Relaxed structures: Pm-3m Ti3AlC(100) on Pm-3m Ti3InN(100)

1 cell of Ti3AlC(100) on 1 of Ti3InN(100), with [001] along [010]; the film is strained by +0.4% and +0.4% in the plane and −0.1% along its normal. The learned potential PET-MAD placed the film on the substrate, for up to three pairs of terminations. DFT then relaxed up to 6 Å on each side of the interface, with the rest of the substrate held and the rest of the film rigid, and the same atoms of each slab alone.

The interface (3 Al, 3 C, 3 In, 3 N and 18 Ti atoms), relaxed in r2SCAN+rVV10:
30
Lattice="4.1785 0 0 0 4.1785 0 0 0 36" pbc="T T F"
In 4.177 4.176 6.504
Ti 2.088 2.089 6.692
Ti 2.091 0.002 8.625
Ti 4.174 2.088 8.621
N 2.086 2.091 8.745
In 0.001 0.003 10.771
Ti 2.092 2.092 10.782
Ti 0.005 2.093 12.848
Ti 2.094 0.004 12.854
N 2.094 2.093 12.864
Ti 2.097 2.094 14.94
In 0.007 0.004 14.97
N 2.098 2.094 16.995
Ti 2.097 0.005 17.104
Ti 0.008 2.094 17.192
Ti 2.098 2.094 19.118
Ti 0.009 0.005 19.239
C 0.009 2.095 19.296
Ti 0.009 2.094 21.345
Al 2.098 0.005 21.351
Ti 0.01 0.005 23.431
C 0.009 2.095 23.424
Ti 2.099 2.094 23.444
Al 2.097 0.007 25.501
Ti 0.011 2.093 25.508
Ti 0.013 0.004 27.568
C 0.006 2.094 27.58
Ti 2.095 2.091 27.568
Al 2.1 0.006 29.501
Ti 0.009 2.093 29.588

The strained slab of Pm-3m Ti3AlC(100) alone (3 Al, 3 C and 9 Ti atoms), relaxed in r2SCAN+rVV10:
15
Lattice="4.1785 0 0 0 4.1785 0 0 0 24" pbc="T T F"
C 0.014 2.098 6.73
Ti 0.014 0.008 7.015
Ti 2.103 2.098 7.015
Al 2.103 0.008 8.94
Ti 0.014 2.098 8.954
Ti 0.014 0.008 11.035
C 0.013 2.098 11.03
Ti 2.103 2.098 11.035
Al 2.102 0.01 13.113
Ti 0.016 2.096 13.12
Ti 0.018 0.007 15.18
C 0.011 2.096 15.192
Ti 2.1 2.094 15.18
Al 2.105 0.009 17.113
Ti 0.014 2.096 17.2

The interface (3 Al, 3 C, 3 In, 3 N and 18 Ti atoms), relaxed in r2SCAN+rVV10:
30
Lattice="4.1785 0 0 0 4.1785 0 0 0 36" pbc="T T F"
In 4.177 4.176 6.534
Ti 2.088 2.089 6.722
Ti 2.091 0.002 8.655
Ti 4.174 2.088 8.651
N 2.086 2.091 8.775
In 0.001 0.003 10.801
Ti 2.092 2.092 10.812
Ti 2.092 0.004 12.913
Ti 0.003 2.093 12.913
N 2.092 2.093 12.867
Ti 2.092 2.093 14.945
In 0.003 0.004 14.992
N 2.093 2.093 16.953
Ti 2.092 0.004 17.137
Ti 0.003 2.093 17.137
Ti 2.093 2.093 19.026
Al 0.003 0.004 19.082
Ti 2.093 0.004 21.094
Ti 0.003 2.093 21.094
C 2.092 2.093 21.101
Al 0.003 0.004 23.19
Ti 2.093 2.093 23.182
Ti 2.095 0.005 25.26
Ti 0.001 2.092 25.261
C 2.091 2.094 25.272
Ti 2.092 2.095 27.322
Al 0.003 0.007 27.352
Ti 2.093 0.004 29.244
Ti 0.004 2.095 29.244
C 2.094 2.094 29.529

The strained slab of Pm-3m Ti3AlC(100) alone (3 Al, 3 C and 9 Ti atoms), relaxed in r2SCAN+rVV10:
15
Lattice="4.1785 0 0 0 4.1785 0 0 0 24" pbc="T T F"
Ti 2.093 2.094 6.735
Al 0.003 0.004 6.84
Ti 2.093 0.004 8.773
Ti 0.003 2.094 8.773
C 2.092 2.094 8.777
Al 0.003 0.004 10.864
Ti 2.093 2.094 10.851
Ti 2.095 0.005 12.933
Ti 0.001 2.092 12.934
C 2.091 2.095 12.945
Al 0.003 0.008 15.025
Ti 2.092 2.096 14.995
Ti 2.092 0.004 16.917
Ti 0.004 2.095 16.917
C 2.094 2.095 17.202

The interface (3 Al, 3 C, 3 In, 3 N and 18 Ti atoms), relaxed in r2SCAN+rVV10:
30
Lattice="4.1785 0 0 0 4.1785 0 0 0 36" pbc="T T F"
N 2.089 2.086 6.542
Ti 4.175 2.089 6.795
Ti 2.086 4.175 6.796
In 4.176 0.002 8.784
Ti 2.086 2.091 8.77
Ti 2.089 0.003 10.851
N 2.084 2.092 10.876
Ti 4.171 2.086 10.85
Ti 2.087 2.087 12.939
In 4.177 4.176 12.943
Ti 0 2.086 15.028
N 2.09 2.086 15.014
Ti 2.089 4.175 15.028
Ti 2.091 2.085 17.098
In 0.002 4.174 17.159
C 2.091 2.084 19.184
Ti 0.002 2.084 19.303
Ti 2.092 4.173 19.303
Ti 2.093 2.084 21.295
Al 0.003 4.173 21.311
Ti 0.003 2.083 23.379
C 2.092 2.084 23.372
Ti 2.093 4.173 23.379
Ti 2.095 2.082 25.459
Al 0.002 4.174 25.452
Ti 0 2.08 27.519
C 2.089 2.082 27.531
Ti 2.096 4.171 27.519
Ti 2.092 2.082 29.539
Al 0.005 4.173 29.452

The slab of Pm-3m Ti3InN(100) alone (3 In, 3 N and 9 Ti atoms), relaxed in r2SCAN+rVV10:
15
Lattice="4.1785 0 0 0 4.1785 0 0 0 24" pbc="T T F"
N 2.089 2.086 6.662
Ti 4.175 2.089 6.915
Ti 2.086 4.175 6.917
In 4.176 0.002 8.905
Ti 2.086 2.091 8.891
Ti 2.089 0.003 10.972
N 2.084 2.092 10.996
Ti 4.171 2.086 10.971
Ti 2.087 2.088 13.069
In 4.177 4.178 13.06
Ti 4.176 2.089 15.143
Ti 2.089 4.177 15.143
N 2.086 2.088 15.152
Ti 2.093 2.091 17.184
In 0.001 0 17.325
